Relaxed crystal structures

ZnSb2 (I-42d), relaxed in r2SCAN+rVV10:
{"group": "I-42d", "cell": {"a": 6.065, "c": 21.236}, "sites": [["Zn", "4a", 0, 0, 0], ["Zn", "4b", 0, 0, 0.5], ["Sb", "16e", 0.163, 0.3296, 0.0628]]}

HgZnAs4 (P41), relaxed in r2SCAN+rVV10:
{"group": "P4_1", "cell": {"a": 5.47, "c": 19.906}, "sites": [["Zn", "4a", 0.1679, 0.1362, 0.055], ["Hg", "4a", 0.635, 0.6193, 0.9589], ["As", "4a", 0.0254, 0.473, 0.1274], ["As", "4a", 0.9845, 0.4794, 0.8741], ["As", "4a", 0.8524, 0.8103, 0.061], ["As", "4a", 0.2961, 0.2905, 0.9451]]}

CdZnSb4 (P212121), relaxed in r2SCAN:
{"group": "P2_12_12_1", "cell": {"a": 6.063, "b": 6.09, "c": 21.758}, "sites": [["Zn", "4a", 0.8985, 0.656, 0.1807], ["Cd", "4a", 0.3825, 0.1474, 0.0771], ["Sb", "4a", 0.7692, 0.9921, 0.2512], ["Sb", "4a", 0.5907, 0.3413, 0.179], ["Sb", "4a", 0.7214, 0.0073, 0.9985], ["Sb", "4a", 0.0484, 0.8235, 0.0762]]}

Zn4BiSb7 (P21), relaxed in r2SCAN+rVV10:
{"group": "P2_1", "cell": {"a": 5.955, "b": 21.089, "c": 5.948, "beta": 89.94}, "sites": [["Zn", "2a", 0.661, 0.055, 0.1657], ["Zn", "2a", 0.6574, 0.3013, 0.8582], ["Zn", "2a", 0.1517, 0.1963, 0.3528], ["Zn", "2a", 0.1428, 0.942, 0.6374], ["Sb", "2a", 0.988, 0.1264, 0.0219], ["Sb", "2a", 0.5214, 0.3741, 0.5255], ["Sb", "2a", 0.4856, 0.1241, 0.4873], ["Sb", "2a", 0.0114, 0.8716, 0.9764], ["Bi", "2a", 0.3356, 0.0427, 0.8454], ["Sb", "2a", 0.3453, 0.2967, 0.1769], ["Sb", "2a", 0.8334, 0.201, 0.6652], ["Sb", "2a", 0.8347, 0.9497, 0.3232]]}
